Relaxed point defects in SiO2 (Pm-3m)

Each is one defect in a periodic cell, named by the atoms that it adds and removes. Nearby atoms may have rearranged, and its site needn't be the most stable one. Unless it was free, the lattice is the bulk crystal's, which may come from another functional.

Te in place of one Si atom (O48Si23Te, charge -2), loosely relaxed in r2SCAN:
72
Lattice="11.9094 0 0 0 11.9094 0 0 0 11.9094" pbc="T T T"
Si 4.386 2.195 0.16
Si 7.565 2.17 0.182
O 5.978 2.536 0.24
O 8.444 3.516 0.22
O 3.54 3.563 0.202
Si 2.185 4.467 0.194
O 2.609 6.047 0.179
O 9.329 6.014 0.174
O 5.935 9.167 0.223
Si 9.783 4.445 0.277
O 1.332 8.323 0.968
O 10.568 8.303 0.973
O 8.061 10.448 1.219
O 3.822 10.471 1.207
O 3.97 1.212 1.38
O 7.953 1.191 1.415
O 1.279 4.141 1.458
O 10.594 4.169 1.621
Si 0 7.922 1.829
O 0.013 6.344 1.911
Si 4.346 11.72 2.113
Si 7.546 11.698 2.13
O 5.946 11.62 2.166
Si 0.046 4.763 2.407
O 11.903 8.727 3.22
O 8.103 11.527 3.612
O 3.774 11.567 3.589
O 0.169 4.608 3.93
O 1.338 10.817 3.989
O 10.548 10.812 4
O 2.114 1.548 4.272
Si 11.901 9.972 4.263
O 9.731 1.522 4.371
Si 2.453 0.015 4.482
Te 11.885 1.802 4.503
Si 9.413 11.889 4.518
O 11.906 9.391 5.79
O 2.826 11.557 6.033
O 9.052 11.485 6.063
O 11.894 2.916 6.166
Si 0.009 9.597 7.396
Si 11.894 2.064 7.527
Si 2.207 11.739 7.504
Si 9.698 11.712 7.518
O 1.309 1.143 7.702
O 10.572 1.137 7.685
O 1.337 10.409 7.862
O 10.601 10.409 7.886
O 0.004 8.159 8.141
O 3.431 11.882 8.54
O 8.49 11.842 8.569
O 11.888 3.078 8.789
O 11.877 5.687 9.098
O 5.965 0.375 9.166
Si 11.892 7.257 9.477
Si 4.462 0.149 9.736
Si 7.455 0.118 9.757
Si 0.024 4.251 9.863
O 10.564 7.591 10.343
O 1.308 7.563 10.353
O 4.457 10.698 10.595
O 7.439 10.656 10.599
O 4.074 1.412 10.675
O 7.863 1.367 10.705
O 1.401 4.162 10.709
O 10.668 4.122 10.861
O 3.519 8.413 11.475
O 8.35 8.366 11.521
Si 9.723 7.542 11.728
Si 2.172 7.561 11.721
Si 4.424 9.683 11.841
Si 7.457 9.654 11.857

As in place of one Si atom (AsO48Si23, charge +1), loosely relaxed in r2SCAN:
72
Lattice="11.9094 0 0 0 11.9094 0 0 0 11.9094" pbc="T T T"
Si 4.398 2.191 0.001
Si 9.726 4.38 0.009
Si 2.177 7.521 0.014
Si 9.708 7.519 0.014
O 5.937 9.369 0.027
O 2.58 5.967 0.169
O 7.866 1.352 1.344
O 1.268 3.966 1.259
O 1.255 7.956 1.272
O 3.988 10.646 1.262
O 7.913 10.614 1.255
O 4.062 1.372 1.358
O 10.532 4.043 1.387
O 10.521 7.85 1.376
Si 11.905 4.425 2.123
Si 7.527 11.902 2.142
Si 4.401 0.012 2.157
Si 11.89 7.553 2.171
O 0.066 5.972 2.526
O 5.965 11.865 2.537
O 11.905 8.395 3.536
O 3.547 11.908 3.527
O 8.402 11.891 3.495
O 0.026 3.626 3.574
O 1.244 1.194 3.811
O 10.771 10.76 3.936
O 10.414 1.472 4.2
O 1.432 10.492 4.246
As 0.015 2.186 4.402
Si 0.016 9.719 4.422
Si 2.232 11.87 4.409
Si 9.701 11.862 4.398
O 2.522 0.297 5.946
O 9.324 11.7 5.94
O 0.308 2.651 5.987
O 11.697 9.334 5.965
Si 2.187 0.008 7.512
Si 9.727 0.008 7.493
Si 0.015 9.744 7.513
O 10.483 1.447 7.573
Si 0.001 2.175 7.566
O 1.443 10.496 7.651
O 1.182 1.185 8.002
O 10.745 10.759 7.964
O 3.532 0.036 8.361
O 8.406 0.016 8.376
O -0.001 3.519 8.404
O 11.906 8.432 8.416
O 5.959 0.025 9.316
O 11.772 5.97 9.284
Si 4.398 0.002 9.715
Si 0.003 4.432 9.731
Si 11.889 7.52 9.731
Si 7.521 11.89 9.716
O 1.383 4.191 10.533
O 7.851 10.536 10.53
O 4.042 10.563 10.531
O 4.028 1.29 10.621
O 7.893 1.268 10.618
O 1.352 7.74 10.552
O 10.674 3.993 10.667
O 10.621 7.916 10.65
Si 7.522 2.174 11.902
O 5.962 2.568 11.877
O 3.534 3.538 11.896
O 8.388 3.518 11.878
Si 2.203 4.415 11.907
O 9.366 5.944 11.875
O 8.342 8.349 11.904
O 3.511 8.396 11.907
Si 4.372 9.741 11.884
Si 7.507 9.713 11.879

As in place of one Si atom (AsO48Si23, charge -1), loosely relaxed in r2SCAN:
72
Lattice="11.9094 0 0 0 11.9094 0 0 0 11.9094" pbc="T T T"
O 6.036 2.701 0.005
Si 7.573 2.206 0.06
O 2.68 6.054 0.102
O 5.9 9.166 0.118
Si 7.424 9.701 0.128
O 8.522 3.491 0.198
Si 9.835 4.425 0.248
O 9.37 5.986 0.223
O 1.389 8.183 1.122
O 1.327 4.028 1.156
O 10.661 8.106 1.178
O 4.039 10.647 1.213
O 7.775 1.197 1.306
O 4.151 1.366 1.263
O 7.768 10.459 1.517
O 10.655 4.079 1.595
Si 0.103 7.723 1.992
Si 4.353 0.028 2.157
Si 0.2 4.535 2.221
O 0.189 6.147 2.165
Si 7.479 11.859 2.299
O 5.895 11.89 2.686
O 3.342 0.025 3.392
O 0.136 8.42 3.423
O 8.451 0.06 3.577
O 0.498 4.028 3.691
O 1.029 10.805 3.908
O 1.319 1.561 4.084
O 10.269 10.151 4.141
Si 2.007 0.128 4.318
As 11.614 2.372 4.288
Si 11.823 9.717 4.346
Si 9.62 11.57 4.653
O 10.868 0.584 4.951
O 0.166 9.277 5.883
O 2.522 11.842 5.857
O 11.877 2.858 6.011
O 8.874 11.431 6.108
Si 11.75 2.122 7.438
Si 0.115 9.667 7.444
Si 2.156 11.861 7.431
Si 9.661 11.761 7.488
O 10.359 1.305 7.628
O 1.104 1.138 7.722
O 10.762 10.61 7.768
O 1.484 10.44 7.855
O 3.494 0.131 8.334
O 11.892 8.314 8.3
O 11.777 3.235 8.613
O 8.561 11.679 8.65
O 6.032 0.23 9.138
O 11.733 5.824 9.095
Si 4.481 0.148 9.605
Si 11.817 7.362 9.581
Si 0.003 4.347 9.743
Si 7.51 0.075 9.791
O 1.466 4.274 10.445
O 4.147 1.434 10.528
O 1.236 7.58 10.469
O 10.509 7.712 10.472
O 4.334 10.719 10.499
O 7.913 1.428 10.589
O 7.542 10.753 10.828
O 10.763 4.142 10.865
O 3.45 8.535 11.545
Si 2.258 4.493 11.845
Si 2.189 7.575 11.767
O 8.393 8.437 11.831
Si 4.42 9.78 11.809
Si 4.478 2.272 11.875
O 3.603 3.613 11.855
Si 9.734 7.547 11.885

As in place of one Si atom (AsO48Si23, atomic moments summing to 0.8 μB), loosely relaxed in r2SCAN:
72
Lattice="11.9094 0 0 0 11.9094 0 0 0 11.9094" pbc="T T T"
O 8.384 3.533 0.03
Si 2.172 4.408 0.01
Si 9.72 4.413 0.012
O 2.6 5.962 0.002
Si 4.416 9.704 0.036
Si 7.495 9.703 0.004
Si 4.379 2.174 0.095
Si 7.521 2.185 0.066
O 5.95 2.56 0.114
O 3.493 3.509 0.105
O 5.958 9.272 0.254
O 1.278 7.923 1.18
O 10.55 7.851 1.23
O 8.052 10.578 1.246
O 1.225 4.136 1.296
O 3.904 10.558 1.312
O 4.018 1.29 1.4
O 7.931 1.322 1.373
O 10.517 4.215 1.408
Si 11.892 7.637 2.104
Si 7.579 11.847 2.133
Si 11.875 4.537 2.223
Si 4.405 11.834 2.175
O 5.995 11.746 2.353
O 0.027 6.103 2.63
O 11.888 8.655 3.344
O 11.897 3.69 3.607
O 3.74 11.802 3.632
O 8.3 11.807 3.558
O 1.727 1.511 3.939
O 10.756 10.98 3.969
O 1.413 10.721 4.166
As 11.906 2.092 4.294
Si 0.02 9.922 4.327
Si 2.37 0.092 4.442
Si 9.586 0.067 4.493
O 10.091 1.625 4.459
O 11.745 9.396 5.846
O 0.267 2.632 5.936
O 2.692 0.161 6.019
O 9.181 11.562 6.002
Si 0.012 9.687 7.427
O 10.501 1.335 7.545
Si 11.901 2.128 7.462
Si 9.713 11.833 7.503
Si 2.186 11.859 7.533
O 1.422 10.44 7.674
O 1.179 1.145 7.938
O 10.708 10.632 7.939
O 0.001 8.301 8.241
O 11.876 3.413 8.416
O 3.453 11.889 8.497
O 8.455 11.898 8.48
O 5.946 0.198 9.21
O 11.842 5.878 9.265
Si 0 7.456 9.608
Si 7.466 0.043 9.73
Si 0.006 4.331 9.727
Si 4.432 0.051 9.752
O 1.349 7.766 10.446
O 10.624 7.878 10.496
O 1.371 4.062 10.556
O 4.3 10.601 10.61
O 7.591 10.578 10.563
O 4.047 1.324 10.67
O 7.847 1.31 10.657
O 10.658 3.972 10.681
O 9.318 5.963 11.754
Si 2.18 7.515 11.811
Si 9.723 7.521 11.79
O 3.517 8.391 11.789
O 8.375 8.379 11.757

N in place of one Si atom (NO48Si23, charge +1), loosely relaxed in r2SCAN:
72
Lattice="11.9094 0 0 0 11.9094 0 0 0 11.9094" pbc="T T T"
O 3.464 3.435 0.009
O 8.453 3.45 0.013
Si 2.158 4.339 0.028
Si 9.765 4.346 0.012
O 9.331 5.898 0.018
O 5.968 9.307 0.034
Si 4.405 9.715 0.043
Si 7.53 9.723 0.041
O 2.598 5.887 0.071
Si 2.198 7.452 0.083
Si 9.735 7.46 0.073
O 3.497 8.392 0.118
O 8.439 8.403 0.116
O 4.4 1.355 1.275
O 7.526 1.371 1.291
O 7.822 10.655 1.344
O 1.31 3.957 1.386
O 10.609 3.985 1.376
O 1.318 7.693 1.421
O 10.593 7.672 1.429
O 4.114 10.637 1.354
Si 4.457 0.054 2.212
Si 7.471 0.06 2.216
Si 0.004 4.27 2.274
Si 0.005 7.379 2.301
O 0.013 5.807 2.791
O 5.964 11.841 2.832
O 3.331 0.264 3.371
O 8.592 0.258 3.382
O 0 8.391 3.557
O 10.978 1.313 3.837
O 11.892 3.388 3.776
O 1.124 10.812 3.935
O 10.517 10.583 4.23
O 1.283 1.653 4.332
Si 2.101 0.093 4.363
Si 9.816 0.111 4.386
N 11.906 2.156 4.428
Si 11.896 9.737 4.417
O 11.533 2.458 5.727
O 9.386 0.366 5.904
O 2.612 11.796 5.867
O 0.209 9.325 5.959
Si 2.22 0.043 7.437
Si 0.035 2.199 7.415
Si 9.741 0.054 7.468
O 1.465 1.491 7.506
Si 0.008 9.764 7.506
O 10.508 10.554 7.603
O 10.741 1.261 7.91
O 1.199 10.791 7.891
O 0.02 3.559 8.268
O 8.423 0.006 8.364
O 3.523 11.898 8.355
O 0.014 8.496 8.483
O 11.905 5.978 9.285
O 5.97 11.865 9.317
Si 0.008 4.409 9.672
Si 4.401 11.857 9.71
Si 7.538 11.864 9.714
Si 0.013 7.528 9.772
O 4.025 1.263 10.568
O 7.904 1.263 10.587
O 10.626 4.036 10.579
O 1.298 4.058 10.589
O 4.058 10.546 10.6
O 7.881 10.546 10.594
O 1.334 7.793 10.667
O 10.618 7.836 10.678
O 5.961 2.745 11.591
Si 4.46 2.198 11.811
Si 7.464 2.206 11.821

N in place of one Si atom (NO48Si23, charge -1), loosely relaxed in r2SCAN:
72
Lattice="11.9094 0 0 0 11.9094 0 0 0 11.9094" pbc="T T T"
O 3.517 3.564 0.039
O 8.392 3.564 0.039
O 5.955 9.338 0.015
Si 2.133 4.401 0.087
Si 9.775 4.402 0.089
O 2.534 5.984 0.102
O 9.374 5.984 0.104
Si 4.398 9.752 0.061
Si 7.512 9.752 0.062
O 4.24 1.284 1.206
O 7.669 1.284 1.206
O 1.332 8.149 1.201
O 10.576 8.15 1.202
O 1.301 3.967 1.365
O 10.604 3.967 1.368
O 4.106 10.558 1.443
O 7.804 10.558 1.443
O 0 6.088 1.996
Si 0 7.658 1.998
Si 4.416 0.043 2.22
Si 7.494 0.043 2.22
Si 11.908 4.451 2.303
O 5.955 0.014 2.764
O 3.382 0.215 3.445
O 8.526 0.215 3.447
O 0 8.368 3.446
O 0 4.076 3.782
O 1.326 10.569 4.014
O 10.581 10.568 4.016
O 1.117 1.312 4.306
O 10.792 1.311 4.307
Si -0.001 9.691 4.337
Si 2.129 11.908 4.43
Si 9.779 11.907 4.431
N -0.001 1.195 5.157
O -0.001 2.4 5.935
O 0.001 9.273 5.893
O 2.664 11.779 5.953
O 9.245 11.781 5.955
Si 0 2.041 7.548
Si 0 9.627 7.463
Si 2.208 11.79 7.507
Si 9.702 11.79 7.508
O 1.333 10.47 7.83
O 10.576 10.469 7.831
O 1.333 1.182 7.878
O 10.578 1.182 7.88
O 0 8.273 8.304
O 0 3.376 8.434
O 3.542 11.794 8.396
O 8.369 11.794 8.398
O 0 5.861 9.233
O 5.955 0.03 9.363
Si 4.387 0.043 9.747
Si 7.523 0.043 9.748
Si 0 4.327 9.74
Si 0 7.413 9.657
O 4.003 1.422 10.495
O 7.907 1.423 10.495
O 1.335 7.767 10.503
O 10.576 7.766 10.505
O 1.334 4.07 10.612
O 10.576 4.072 10.613
O 4.051 10.713 10.721
O 7.859 10.713 10.722
O 5.955 2.712 11.72
Si 4.411 2.254 11.83
Si 7.498 2.254 11.83
O 3.545 8.408 11.828
O 8.366 8.408 11.829
Si 2.18 7.55 11.873
Si 9.73 7.55 11.874

N in place of one Si atom (NO48Si23, atomic moments summing to 0.8 μB), loosely relaxed in r2SCAN:
72
Lattice="11.9094 0 0 0 11.9094 0 0 0 11.9094" pbc="T T T"
O 3.516 3.537 0.007
O 8.391 3.538 0.006
O 2.544 5.961 0.046
O 9.362 5.961 0.049
O 5.955 9.356 0.004
Si 4.395 9.752 0.069
Si 7.516 9.753 0.07
O 4.216 1.288 1.215
O 7.692 1.288 1.214
O 1.3 4 1.303
O 10.603 4.001 1.306
O 1.322 7.98 1.258
O 10.586 7.98 1.26
O 4.103 10.565 1.444
O 7.808 10.566 1.445
Si 11.907 4.443 2.147
Si 0 7.609 2.101
Si 4.418 0.046 2.222
Si 7.492 0.047 2.222
O 0 6.031 2.394
O 5.955 0.026 2.756
O 3.387 0.223 3.449
O 8.523 0.225 3.45
O 0 8.4 3.487
O 11.908 3.915 3.702
O 1.327 10.595 4.024
O 10.581 10.594 4.027
O 1.111 1.341 4.265
O 10.8 1.341 4.264
Si 2.134 0.024 4.427
Si 9.776 0.025 4.427
Si 0 9.732 4.367
N 0 1.201 5.123
O 0 2.391 5.909
O 0 9.302 5.914
O 2.633 11.85 5.956
O 9.279 11.852 5.956
Si 0.001 2.058 7.534
Si 0 9.67 7.482
Si 2.207 11.827 7.517
Si 9.703 11.827 7.518
O 1.331 10.511 7.839
O 10.577 10.51 7.839
O 1.335 1.223 7.894
O 10.577 1.222 7.897
O 0 8.318 8.333
O 0 3.44 8.351
O 3.55 11.806 8.386
O 8.36 11.808 8.386
O 0.001 5.902 9.26
O 5.955 11.877 9.383
Si 4.385 0.007 9.746
Si 7.525 0.007 9.746
Si 0 4.348 9.681
Si 0.001 7.457 9.678
O 4.02 1.392 10.496
O 7.889 1.393 10.495
O 1.329 7.805 10.536
O 10.582 7.801 10.539
O 1.322 4.048 10.564
O 10.588 4.05 10.567
O 4.01 10.683 10.718
O 7.9 10.685 10.718
O 5.954 2.695 11.735
Si 4.418 2.224 11.825
Si 7.49 2.225 11.824
Si 2.166 4.391 11.903
Si 9.741 4.391 11.904
Si 2.188 7.533 11.879
Si 9.721 7.533 11.881
O 3.538 8.399 11.892
O 8.373 8.4 11.892

V in place of one Si atom (O48Si23V, charge +1), loosely relaxed in r2SCAN:
72
Lattice="11.9094 0 0 0 11.9094 0 0 0 11.9094" pbc="T T T"
Si 4.381 2.175 0.013
Si 7.533 2.176 0.011
O 5.957 2.499 0.041
O 3.568 3.557 0.009
O 8.344 3.558 0.006
Si 9.7 4.398 0.002
O 2.541 5.97 0.02
O 9.376 5.97 0.023
O 5.956 9.38 0.011
O 3.978 1.322 1.333
O 7.937 1.321 1.33
O 1.334 4.022 1.315
O 10.571 4.019 1.324
O 1.331 7.962 1.275
O 10.581 7.966 1.276
O 3.996 10.577 1.31
O 7.918 10.576 1.31
Si 0 4.479 2.078
Si 0.001 7.609 2.11
Si 4.385 11.897 2.148
Si 7.53 11.897 2.147
O -0.001 6.028 2.434
O 5.958 0.002 2.473
O 0.003 3.704 3.533
O 0.001 8.386 3.509
O 3.595 11.874 3.553
O 8.321 11.875 3.552
O 1.39 1.295 4.012
O 10.524 1.294 4.008
O 1.324 10.585 4.031
O 10.59 10.586 4.033
V 0.001 2.225 4.384
Si 0.002 9.713 4.386
Si 2.263 11.827 4.407
Si 9.653 11.829 4.408
O 0.003 9.339 5.944
O 2.563 0.005 5.972
O 9.352 0.01 5.972
O 11.907 2.544 6.056
Si 0.001 9.702 7.515
Si 2.199 11.877 7.549
Si 9.714 11.876 7.55
Si 0.001 2.132 7.671
O 1.336 1.291 7.919
O 10.577 1.289 7.927
O 1.326 10.563 7.87
O 10.585 10.561 7.869
O 0.001 8.341 8.342
O 0.001 3.517 8.431
O 3.557 11.902 8.374
O 8.354 11.9 8.373
O 5.956 0.019 9.377
O 0.001 5.946 9.351
Si 4.391 0.006 9.744
Si 7.521 0.005 9.743
Si 0.001 7.517 9.714
Si 0.003 4.4 9.773
O 4.01 1.326 10.598
O 7.902 1.326 10.595
O 1.335 4.029 10.604
O 10.587 4.028 10.614
O 1.331 7.88 10.556
O 10.581 7.879 10.556
O 4.022 10.589 10.585
O 7.89 10.588 10.584
Si 2.214 4.399 11.907
Si 2.193 7.543 11.88
Si 9.72 7.544 11.881
O 3.567 8.354 11.875
O 8.345 8.353 11.875
Si 4.387 9.724 11.898
Si 7.525 9.724 11.898

V in place of one Si atom (O48Si23V, charge -1, atomic moments summing to 1.9 μB), loosely relaxed in r2SCAN:
72
Lattice="11.9094 0 0 0 11.9094 0 0 0 11.9094" pbc="T T T"
Si 4.372 2.157 0.05
O 5.956 9.354 0.024
Si 7.532 2.162 0.06
O 5.952 2.51 0.088
O 3.541 3.532 0.073
O 8.356 3.542 0.079
Si 2.188 4.404 0.107
Si 9.715 4.405 0.09
O 2.562 5.98 0.133
O 9.35 5.983 0.123
O 1.338 8.136 1.19
O 10.564 8.137 1.195
O 3.988 1.246 1.331
O 7.92 1.263 1.347
O 3.959 10.515 1.304
O 7.956 10.528 1.287
O 1.333 4.03 1.413
O 10.595 4.027 1.377
Si 11.907 7.742 2.013
O 11.906 6.159 2.147
Si 11.907 4.552 2.195
Si 4.37 11.821 2.174
Si 7.545 11.824 2.171
O 5.958 11.806 2.412
O 11.907 8.455 3.438
O 3.662 11.741 3.601
O 8.261 11.724 3.593
O 11.891 4.068 3.69
O 1.53 1.311 3.813
O 10.359 1.334 3.838
O 1.36 10.58 4.096
O 10.58 10.604 4.1
V 0 2.294 4.303
Si 2.244 0.015 4.371
Si 9.668 0.018 4.376
Si 0.008 9.757 4.383
O 0.003 9.235 5.912
O 2.555 0.08 5.969
O 9.339 0.065 5.97
O 0.051 2.412 6.153
Si 0.004 9.675 7.461
Si 2.187 11.879 7.531
Si 9.732 11.886 7.527
Si 0.019 2.072 7.677
O 1.343 10.517 7.8
O 10.577 10.525 7.799
O 1.332 1.207 8.1
O 10.595 1.222 8.064
O 0 8.33 8.334
O 3.564 11.859 8.364
O 8.366 11.882 8.376
O 0.01 3.418 8.546
O 5.96 0.07 9.335
O 11.907 5.891 9.271
Si 4.397 0.032 9.722
Si 7.522 0.034 9.727
Si 0.002 7.448 9.663
Si 11.903 4.369 9.807
O 1.342 7.766 10.51
O 10.577 7.775 10.515
O 4.03 1.35 10.593
O 7.881 1.345 10.611
O 4.07 10.616 10.586
O 7.845 10.606 10.571
O 1.316 4.098 10.694
O 10.556 4.095 10.657
O 3.582 8.338 11.773
O 8.328 8.338 11.771
Si 2.196 7.542 11.863
Si 9.715 7.545 11.862
Si 4.389 9.715 11.883
Si 7.523 9.716 11.875

V in place of one Si atom (O48Si23V, atomic moments summing to 0.9 μB), loosely relaxed in r2SCAN:
72
Lattice="11.9094 0 0 0 11.9094 0 0 0 11.9094" pbc="T T T"
Si 4.341 2.139 0.009
Si 7.489 2.204 0.025
O 5.908 2.529 0.033
O 3.474 3.487 0.048
Si 9.666 4.427 0.004
O 8.302 3.587 0.053
Si 2.148 4.379 0.142
O 9.338 6.002 0.092
O 2.548 5.943 0.155
O 10.611 4.027 1.25
O 1.334 8.043 1.239
O 3.98 1.225 1.295
O 7.873 1.324 1.328
O 10.578 8.063 1.258
O 3.998 10.497 1.312
O 7.928 10.582 1.29
O 1.345 4.004 1.499
Si 0.004 7.666 2.076
Si 11.858 4.496 2.16
Si 4.375 11.823 2.157
Si 7.524 11.887 2.154
O 11.89 6.085 2.327
O 5.95 11.849 2.473
O 0.021 8.408 3.487
O 8.315 11.86 3.544
O 11.666 3.86 3.625
O 3.599 11.78 3.558
O 1.474 1.334 3.88
O 10.557 1.234 3.957
O 10.534 10.528 4.067
O 1.29 10.614 4.075
V 0.042 2.274 4.373
Si 11.893 9.722 4.395
Si 2.227 11.893 4.378
Si 9.674 11.857 4.387
O 11.901 9.268 5.939
O 2.54 0.081 5.957
O 9.313 11.907 5.957
O 0.309 2.578 6.104
Si 9.753 0.002 7.507
Si 0.02 9.691 7.492
Si 2.218 11.86 7.532
Si 0.1 2.128 7.64
O 10.625 1.322 7.826
O 1.379 10.507 7.81
O 10.63 10.593 7.843
O 1.351 1.204 8.066
O 3.6 11.84 8.337
O 8.422 0.033 8.393
O 0.002 8.354 8.365
O 0.07 3.451 8.521
O 5.981 0.036 9.348
O 11.906 5.915 9.286
Si 4.413 -0.001 9.715
Si 7.545 0.049 9.731
Si 0.016 7.47 9.694
Si 11.86 4.391 9.798
O 10.454 4.102 10.54
O 1.362 7.762 10.537
O 4.011 1.323 10.558
O 7.878 1.372 10.601
O 10.607 7.819 10.557
O 4.056 10.595 10.584
O 7.896 10.63 10.575
O 1.185 4.089 10.791
O 3.586 8.318 11.813
O 8.364 8.383 11.813
Si 2.206 7.511 11.892
Si 9.729 7.561 11.886
O 5.975 9.363 11.894
Si 4.402 9.695 11.879
Si 7.537 9.746 11.874

S in place of one Si atom (O48SSi23, charge +2), loosely relaxed in r2SCAN:
72
Lattice="11.9094 0 0 0 11.9094 0 0 0 11.9094" pbc="T T T"
O 2.532 5.932 0.015
O 9.384 5.932 0.016
Si 2.187 7.506 0.046
Si 9.727 7.506 0.046
O 5.957 9.354 0.008
Si 4.389 9.717 0.02
Si 7.524 9.717 0.02
O 3.527 8.371 0.073
O 8.386 8.37 0.072
O 4.073 1.343 1.281
O 7.84 1.343 1.28
O 1.329 3.972 1.323
O 10.582 3.97 1.326
O 4.052 10.602 1.344
O 7.861 10.601 1.344
O 1.324 7.775 1.394
O 10.588 7.777 1.395
Si 4.413 0.036 2.149
Si 7.5 0.036 2.148
Si 0.001 4.372 2.105
Si 0.001 7.446 2.243
O 5.957 0.028 2.623
O 0 5.858 2.68
O 3.466 0.13 3.468
O 8.447 0.131 3.467
O 0 3.367 3.571
O 0.002 8.326 3.588
O 1.283 10.616 4.009
O 10.624 10.612 4.011
O 1.216 1.384 4.074
O 10.699 1.379 4.073
S 0.001 2.154 4.391
Si 0.001 9.685 4.408
Si 2.224 11.833 4.395
Si 9.687 11.832 4.396
O 0.001 2.603 5.795
O 2.561 0.032 5.932
O 9.352 0.035 5.933
O 0.002 9.379 5.975
Si 2.21 0.005 7.519
Si 9.703 0.005 7.52
Si 0.002 2.197 7.558
Si 0.002 9.743 7.55
O 1.341 1.37 7.748
O 10.574 1.37 7.751
O 1.313 10.634 7.863
O 10.599 10.633 7.863
O 0.002 3.591 8.299
O 3.547 0.004 8.364
O 8.368 0.002 8.365
O 0.001 8.421 8.43
O 0.002 5.987 9.358
O 5.957 11.873 9.366
Si 0.003 4.425 9.709
Si 4.392 11.885 9.737
Si 7.521 11.885 9.737
Si 0.002 7.551 9.779
O 4.017 1.315 10.556
O 7.895 1.316 10.556
O 1.31 4.018 10.567
O 10.608 4.018 10.571
O 1.317 7.89 10.649
O 4.013 10.579 10.609
O 7.9 10.578 10.609
O 10.597 7.89 10.65
O 5.956 2.586 11.822
Si 4.403 2.192 11.853
Si 7.51 2.192 11.852
O 3.534 3.531 11.876
O 8.379 3.532 11.874
Si 2.191 4.371 11.879
Si 9.723 4.37 11.88

S in place of one Si atom (O48SSi23), loosely relaxed in r2SCAN:
72
Lattice="11.9094 0 0 0 11.9094 0 0 0 11.9094" pbc="T T T"
Si 7.526 2.22 0.005
O 8.516 3.468 0.105
Si 9.833 4.371 0.143
Si 9.743 7.51 0.054
O 8.401 8.396 0.071
Si 7.498 9.728 0.108
O 9.404 5.931 0.172
O 1.326 4.016 1.172
O 7.706 1.255 1.283
O 4.228 1.376 1.276
O 10.662 7.937 1.316
O 1.379 7.959 1.253
O 4.131 10.651 1.306
O 10.657 3.99 1.496
O 7.753 10.529 1.496
Si 0.093 7.563 2.141
Si 4.417 0.064 2.201
Si 0.15 4.41 2.207
Si 7.493 0.011 2.29
O 0.14 5.992 2.464
O 5.936 0.021 2.792
O 3.329 0.14 3.391
O 8.566 0.17 3.491
O 0.151 8.347 3.531
O 0.43 3.722 3.658
O 1.094 10.746 3.939
O 1.215 1.535 4.028
O 10.337 10.222 4.056
Si 2.022 0.089 4.324
S 11.737 2.256 4.279
Si 11.839 9.689 4.372
Si 9.7 11.636 4.568
O 11.001 0.621 4.905
O 11.901 2.769 5.773
O 2.497 0.035 5.864
O 0.077 9.338 5.939
O 8.959 11.511 6.011
Si 11.743 2.177 7.35
Si 2.141 0.021 7.448
Si 9.632 11.844 7.444
O 10.351 1.396 7.523
Si 0.055 9.746 7.496
O 1.11 1.253 7.688
O 10.722 10.717 7.827
O 1.428 10.537 7.851
O 3.476 0.168 8.343
O 11.765 3.449 8.341
O 11.846 8.409 8.372
O 8.453 11.818 8.509
O 11.83 5.926 9.201
O 5.972 11.893 9.281
Si 4.404 0.077 9.665
Si 11.904 4.378 9.661
Si 11.849 7.474 9.672
Si 7.512 0.012 9.782
O 1.408 4.12 10.417
O 4.156 1.407 10.542
O 1.276 7.789 10.524
O 7.825 1.393 10.561
O 10.541 7.77 10.578
O 4.039 10.691 10.565
O 10.72 4.073 10.726
O 7.853 10.689 10.769
O 3.559 3.572 11.847
Si 2.213 4.429 11.796
Si 2.193 7.552 11.832
O 3.501 8.47 11.788
Si 4.485 2.273 11.864
O 6.015 2.776 11.856
O 2.602 5.992 11.879
O 5.943 9.317 11.877
Si 4.401 9.792 11.865

S in place of one Si atom (O48SSi23, charge -2), loosely relaxed in r2SCAN:
72
Lattice="11.9094 0 0 0 11.9094 0 0 0 11.9094" pbc="T T T"
Si 2.181 4.387 0.01
Si 9.729 4.385 0.011
Si 4.379 9.702 0.034
Si 7.529 9.7 0.036
Si 4.399 2.114 0.064
Si 7.511 2.112 0.068
O 5.956 2.584 0.058
O 3.458 3.417 0.086
O 8.453 3.415 0.089
O 5.954 9.329 0.123
O 1.319 7.695 1.268
O 10.588 7.695 1.27
O 3.905 10.515 1.34
O 8.002 10.512 1.342
O 4.12 1.208 1.364
O 7.791 1.206 1.367
O 1.308 4.284 1.356
O 10.604 4.282 1.355
Si -0.001 7.546 2.207
Si 0.001 4.476 2.3
Si 4.377 11.782 2.251
Si 7.531 11.78 2.253
O 5.954 11.632 2.479
O 0 6.039 2.832
S 0.004 1.801 3.345
O -0.001 8.732 3.29
O 1.932 1.639 3.552
O 9.972 1.639 3.555
O 0.001 3.48 3.585
O 3.698 11.729 3.688
O 8.208 11.724 3.692
O 1.307 10.904 4.164
O 10.602 10.905 4.165
Si 11.908 9.989 4.348
Si 2.279 0.313 4.381
Si 9.627 0.313 4.381
O 0 9.269 5.816
O 2.591 0.391 5.991
O 9.317 0.388 5.993
O 0.001 1.797 6.13
Si 0 9.758 7.363
Si 2.16 0.112 7.522
Si 9.75 0.112 7.523
O 1.342 10.61 7.636
O 10.569 10.61 7.639
Si 0.001 1.99 7.66
O 1.351 1.26 8.32
O 10.56 1.261 8.321
O 0.001 8.453 8.344
O 0 3.49 8.364
O 3.537 11.819 8.374
O 8.375 11.819 8.377
O -0.001 5.942 9.261
O 5.956 11.894 9.295
Si 0 7.512 9.648
Si 0 4.363 9.685
Si 4.398 11.88 9.71
Si 7.513 11.879 9.713
O 1.321 7.818 10.542
O 10.588 7.818 10.544
O 4.092 1.28 10.618
O 7.819 1.279 10.621
O 1.305 4.053 10.606
O 10.605 4.051 10.607
O 4.109 10.558 10.605
O 7.802 10.557 10.607
O 2.712 5.914 11.781
O 9.198 5.913 11.782
Si 2.204 7.444 11.849
Si 9.704 7.443 11.85
O 3.529 8.344 11.87
O 8.378 8.342 11.871
